Relaxed structures from a DFT study of the hcp Ru(0001) / L12 Ni3Si(111) junction

They can include metastable forms and reference structures, such as a clean host or a free molecule. Learned potentials proposed many of the starting structures, and made any amorphous part.

The stack (60 Ni, 65 Ru and 20 Si atoms), relaxed in r2SCAN under constraints:
145
Lattice="9.7742 0 0 -4.8871 8.4647 0 0 0 32" pbc="T T F"
Ru 5.639 0.217 6.5
Ru 3.007 0.868 6.5
Ru 0.376 1.519 6.5
Ru 7.519 2.17 6.5
Ru 4.887 2.822 6.5
Ru 2.256 3.473 6.5
Ru -0.376 4.124 6.5
Ru 6.767 4.775 6.5
Ru 4.135 5.426 6.5
Ru 1.504 6.077 6.5
Ru -1.128 6.728 6.5
Ru -3.759 7.38 6.5
Ru 3.383 8.031 6.5
Ru 0 0 8.628
Ru 7.143 0.651 8.628
Ru 4.511 1.302 8.628
Ru 1.88 1.953 8.628
Ru -0.752 2.605 8.628
Ru 6.391 3.256 8.628
Ru 3.759 3.907 8.628
Ru 1.128 4.558 8.628
Ru -1.504 5.209 8.628
Ru 5.639 5.86 8.628
Ru 3.007 6.511 8.628
Ru 0.376 7.162 8.628
Ru -2.256 7.814 8.628
Ru 5.636 0.223 10.764
Ru 3.005 0.87 10.765
Ru 0.369 1.518 10.764
Ru 7.515 2.172 10.763
Ru 4.893 2.831 10.753
Ru 2.256 3.47 10.752
Ru -0.376 4.114 10.753
Ru 6.768 4.774 10.764
Ru 4.134 5.433 10.752
Ru 1.495 6.078 10.752
Ru -1.131 6.729 10.765
Ru -3.763 7.382 10.765
Ru 3.37 8.035 10.753
Ru 7.137 0.656 12.92
Ru 4.503 1.329 12.891
Ru 1.871 1.95 12.887
Ru -0.759 2.603 12.92
Ru 6.39 3.256 12.92
Ru 3.764 3.917 12.869
Ru 1.126 4.546 12.869
Ru -1.485 5.201 12.892
Ru 5.64 5.861 12.887
Ru 2.991 6.517 12.87
Ru 0.369 7.169 12.888
Ru -2.26 7.815 12.892
Ru 4.863 8.45 12.892
Ru 5.549 0.216 14.962
Ru 3.006 0.875 15.005
Ru 0.416 1.451 14.962
Ru 4.893 2.884 14.961
Ru 2.29 3.467 14.985
Ru -0.335 4.088 14.96
Ru 6.799 4.853 14.961
Ru 4.117 5.468 14.984
Ru 1.472 6.048 14.984
Ru -1.131 6.726 15.005
Ru -3.769 7.382 15.004
Ru 3.321 8.012 14.961
Ru 7.513 2.172 15.063
Ni 1.486 0.217 17.128
Si 2.603 2.199 17.145
Ni 3.8 4.167 17.107
Ni 1.324 4.388 17.109
Ni -2.443 6.391 17.13
Si 0.215 6.407 17.145
Ni 2.753 6.422 17.108
Si 5.056 6.372 17.145
Ni -0.94 8.366 17.13
Ni 6.487 0.071 17.175
Ni 0.07 2.332 17.177
Ni 6.207 4.107 17.174
Ni -1.172 4.39 17.25
Ni 8.892 0.115 17.252
Ni 5.042 2.003 17.25
Si 7.512 2.17 17.452
Ni 1.413 2.881 19.142
Si 2.625 4.993 19.143
Ni 5.06 4.999 19.14
Ni 1.4 7.097 19.14
Si 5.089 0.698 19.21
Si 0.225 0.81 19.21
Ni 2.688 0.764 19.16
Ni 3.837 2.897 19.191
Si -2.327 5.006 19.209
Ni 0.202 4.991 19.191
Ni -1.071 7.053 19.161
Ni 3.834 7.089 19.192
Ni -3.52 7.163 19.16
Ni 7.559 0.737 19.264
Ni 6.247 2.846 19.263
Ni -1.045 2.929 19.264
Ni 6.3 1.441 21.226
Ni 1.421 1.465 21.181
Ni 3.859 1.471 21.192
Ni 8.75 1.489 21.226
Si 0.196 3.594 21.217
Ni 2.614 3.584 21.188
Si 5.05 3.591 21.216
Ni 7.482 3.586 21.226
Ni -1.044 5.686 21.193
Ni 1.408 5.707 21.188
Ni 3.85 5.69 21.188
Ni 6.282 5.716 21.181
Si -2.264 7.815 21.176
Ni 0.17 7.8 21.181
Si 2.625 7.796 21.217
Ni 5.057 7.825 21.193
Ni 1.401 0.057 23.201
Ni 3.844 0.057 23.201
Ni 6.288 0.057 23.201
Ni 8.731 0.057 23.201
Ni 0.179 2.173 23.201
Si 2.622 2.173 23.201
Ni 5.066 2.173 23.201
Si 7.51 2.173 23.201
Ni -1.043 4.29 23.201
Ni 1.401 4.29 23.201
Ni 3.844 4.29 23.201
Ni 6.288 4.29 23.201
Ni -2.265 6.406 23.201
Si 0.179 6.406 23.201
Ni 2.622 6.406 23.201
Si 5.066 6.406 23.201
Si 0.179 0.763 25.204
Ni 2.622 0.763 25.204
Si 5.066 0.763 25.204
Ni 7.51 0.763 25.204
Ni -1.043 2.879 25.204
Ni 1.401 2.879 25.204
Ni 3.844 2.879 25.204
Ni 6.288 2.879 25.204
Si -2.265 4.995 25.204
Ni 0.179 4.995 25.204
Si 2.622 4.995 25.204
Ni 5.066 4.995 25.204
Ni -3.486 7.111 25.204
Ni -1.043 7.111 25.204
Ni 1.401 7.111 25.204
Ni 3.844 7.111 25.204

One of the parted halves (65 Ru atoms), relaxed in r2SCAN with the first 26 atoms held:
65
Lattice="9.7742 0 0 -4.8871 8.4647 0 0 0 32" pbc="T T F"
Ru 5.639 0.217 6.5
Ru 3.007 0.868 6.5
Ru 0.376 1.519 6.5
Ru 7.519 2.17 6.5
Ru 4.887 2.822 6.5
Ru 2.256 3.473 6.5
Ru -0.376 4.124 6.5
Ru 6.767 4.775 6.5
Ru 4.135 5.426 6.5
Ru 1.504 6.077 6.5
Ru -1.128 6.728 6.5
Ru -3.759 7.38 6.5
Ru 3.383 8.031 6.5
Ru 0 0 8.628
Ru 7.143 0.651 8.628
Ru 4.511 1.302 8.628
Ru 1.88 1.953 8.628
Ru -0.752 2.605 8.628
Ru 6.391 3.256 8.628
Ru 3.759 3.907 8.628
Ru 1.128 4.558 8.628
Ru -1.504 5.209 8.628
Ru 5.639 5.86 8.628
Ru 3.007 6.511 8.628
Ru 0.376 7.162 8.628
Ru -2.256 7.814 8.628
Ru 5.636 0.218 10.757
Ru 3.004 0.869 10.757
Ru 0.372 1.52 10.757
Ru 7.515 2.171 10.757
Ru 4.883 2.822 10.757
Ru 2.252 3.473 10.757
Ru -0.38 4.124 10.757
Ru 6.763 4.776 10.757
Ru 4.132 5.427 10.757
Ru 1.5 6.078 10.757
Ru -1.131 6.729 10.757
Ru -3.763 7.38 10.757
Ru 3.38 8.031 10.757
Ru -0.001 0 12.902
Ru 7.142 0.652 12.904
Ru 4.511 1.303 12.903
Ru 1.879 1.954 12.903
Ru -0.753 2.605 12.902
Ru 6.39 3.256 12.902
Ru 3.759 3.908 12.903
Ru 1.127 4.558 12.903
Ru -1.504 5.21 12.904
Ru 5.638 5.861 12.903
Ru 3.007 6.512 12.903
Ru 0.375 7.163 12.902
Ru -2.256 7.814 12.903
Ru 5.64 0.22 14.949
Ru 3.002 0.872 14.948
Ru 0.376 1.52 14.949
Ru 7.514 2.174 14.948
Ru 4.887 2.823 14.949
Ru 2.254 3.476 14.948
Ru -0.376 4.127 14.948
Ru 6.765 4.778 14.948
Ru 4.133 5.428 14.948
Ru 1.501 6.08 14.949
Ru -1.13 6.729 14.948
Ru -3.759 7.383 14.949
Ru 3.381 8.033 14.948

One of the parted halves (60 Ni and 20 Si atoms), relaxed in r2SCAN with the first 32 atoms held:
80
Lattice="9.7742 0 0 -4.8871 8.4647 0 0 0 32" pbc="T T F"
Ni 1.401 0.057 23.201
Ni 3.844 0.057 23.201
Ni 6.288 0.057 23.201
Ni 8.731 0.057 23.201
Ni 0.179 2.173 23.201
Si 2.622 2.173 23.201
Ni 5.066 2.173 23.201
Si 7.51 2.173 23.201
Ni -1.043 4.29 23.201
Ni 1.401 4.29 23.201
Ni 3.844 4.29 23.201
Ni 6.288 4.29 23.201
Ni -2.265 6.406 23.201
Si 0.179 6.406 23.201
Ni 2.622 6.406 23.201
Si 5.066 6.406 23.201
Si 0.179 0.763 25.204
Ni 2.622 0.763 25.204
Si 5.066 0.763 25.204
Ni 7.51 0.763 25.204
Ni -1.043 2.879 25.204
Ni 1.401 2.879 25.204
Ni 3.844 2.879 25.204
Ni 6.288 2.879 25.204
Si -2.265 4.995 25.204
Ni 0.179 4.995 25.204
Si 2.622 4.995 25.204
Ni 5.066 4.995 25.204
Ni -3.486 7.111 25.204
Ni -1.043 7.111 25.204
Ni 1.401 7.111 25.204
Ni 3.844 7.111 25.204
Ni 1.392 0.061 17.215
Ni 3.858 0.058 17.215
Ni 6.279 0.06 17.215
Ni 8.745 0.059 17.215
Ni 0.18 2.157 17.215
Si 2.625 2.169 17.199
Ni 5.067 2.156 17.215
Si 7.511 2.169 17.199
Ni -1.051 4.293 17.215
Ni 1.414 4.292 17.215
Ni 3.836 4.292 17.215
Ni 6.302 4.291 17.215
Ni -2.264 6.389 17.215
Si 0.182 6.401 17.2
Ni 2.624 6.389 17.215
Si 5.068 6.401 17.2
Si 0.181 0.759 19.182
Ni 2.625 0.756 19.199
Si 5.068 0.759 19.181
Ni 7.513 0.757 19.199
Ni -1.039 2.877 19.199
Ni 1.401 2.876 19.198
Ni 3.848 2.877 19.199
Ni 6.288 2.876 19.199
Si -2.263 4.992 19.182
Ni 0.182 4.989 19.2
Si 2.625 4.992 19.181
Ni 5.069 4.989 19.2
Ni -3.483 7.109 19.199
Ni -1.043 7.108 19.198
Ni 1.405 7.109 19.199
Ni 3.845 7.108 19.198
Ni 1.401 1.466 21.198
Ni 3.846 1.466 21.199
Ni 6.288 1.466 21.198
Ni 8.733 1.466 21.199
Si 0.18 3.583 21.2
Ni 2.623 3.583 21.198
Si 5.067 3.583 21.201
Ni 7.51 3.584 21.198
Ni -1.043 5.698 21.199
Ni 1.402 5.698 21.199
Ni 3.845 5.698 21.199
Ni 6.289 5.698 21.199
Si -2.263 7.815 21.2
Ni 0.18 7.816 21.198
Si 2.623 7.815 21.201
Ni 5.066 7.816 21.198

One of the parted halves (60 Ni and 20 Si atoms, net moment 10.7 μB), relaxed in r2SCAN with the first 32 atoms held:
80
Lattice="9.7742 0 0 -4.8871 8.4647 0 0 0 32" pbc="T T F"
Ni 1.401 0.057 23.201
Ni 3.844 0.057 23.201
Ni 6.288 0.057 23.201
Ni 8.731 0.057 23.201
Ni 0.179 2.173 23.201
Si 2.622 2.173 23.201
Ni 5.066 2.173 23.201
Si 7.51 2.173 23.201
Ni -1.043 4.29 23.201
Ni 1.401 4.29 23.201
Ni 3.844 4.29 23.201
Ni 6.288 4.29 23.201
Ni -2.265 6.406 23.201
Si 0.179 6.406 23.201
Ni 2.622 6.406 23.201
Si 5.066 6.406 23.201
Si 0.179 0.763 25.204
Ni 2.622 0.763 25.204
Si 5.066 0.763 25.204
Ni 7.51 0.763 25.204
Ni -1.043 2.879 25.204
Ni 1.401 2.879 25.204
Ni 3.844 2.879 25.204
Ni 6.288 2.879 25.204
Si -2.265 4.995 25.204
Ni 0.179 4.995 25.204
Si 2.622 4.995 25.204
Ni 5.066 4.995 25.204
Ni -3.486 7.111 25.204
Ni -1.043 7.111 25.204
Ni 1.401 7.111 25.204
Ni 3.844 7.111 25.204
Ni 1.384 0.074 17.213
Ni 3.851 0.074 17.212
Ni 6.274 0.073 17.214
Ni 8.738 0.072 17.212
Ni 0.173 2.169 17.215
Si 2.619 2.182 17.189
Ni 5.063 2.17 17.214
Si 7.507 2.184 17.188
Ni -1.057 4.31 17.216
Ni 1.41 4.303 17.216
Ni 3.831 4.306 17.214
Ni 6.296 4.307 17.213
Ni -2.27 6.404 17.211
Si 0.176 6.415 17.188
Ni 2.619 6.401 17.215
Si 5.062 6.415 17.187
Si 0.177 0.771 19.178
Ni 2.621 0.767 19.197
Si 5.064 0.771 19.178
Ni 7.508 0.769 19.197
Ni -1.044 2.89 19.198
Ni 1.396 2.887 19.198
Ni 3.843 2.888 19.198
Ni 6.283 2.888 19.198
Si -2.267 5.004 19.179
Ni 0.178 5.002 19.198
Si 2.62 5.003 19.179
Ni 5.064 5 19.197
Ni -3.487 7.12 19.197
Ni -1.047 7.12 19.196
Ni 1.401 7.122 19.198
Ni 3.84 7.12 19.198
Ni 1.4 1.471 21.198
Ni 3.844 1.472 21.197
Ni 6.287 1.472 21.198
Ni 8.731 1.473 21.198
Si 0.178 3.589 21.199
Ni 2.621 3.59 21.197
Si 5.065 3.589 21.199
Ni 7.509 3.591 21.197
Ni -1.044 5.705 21.198
Ni 1.402 5.706 21.198
Ni 3.843 5.705 21.198
Ni 6.288 5.705 21.197
Si -2.265 7.821 21.198
Ni 0.177 7.822 21.197
Si 2.622 7.822 21.199
Ni 5.065 7.822 21.197
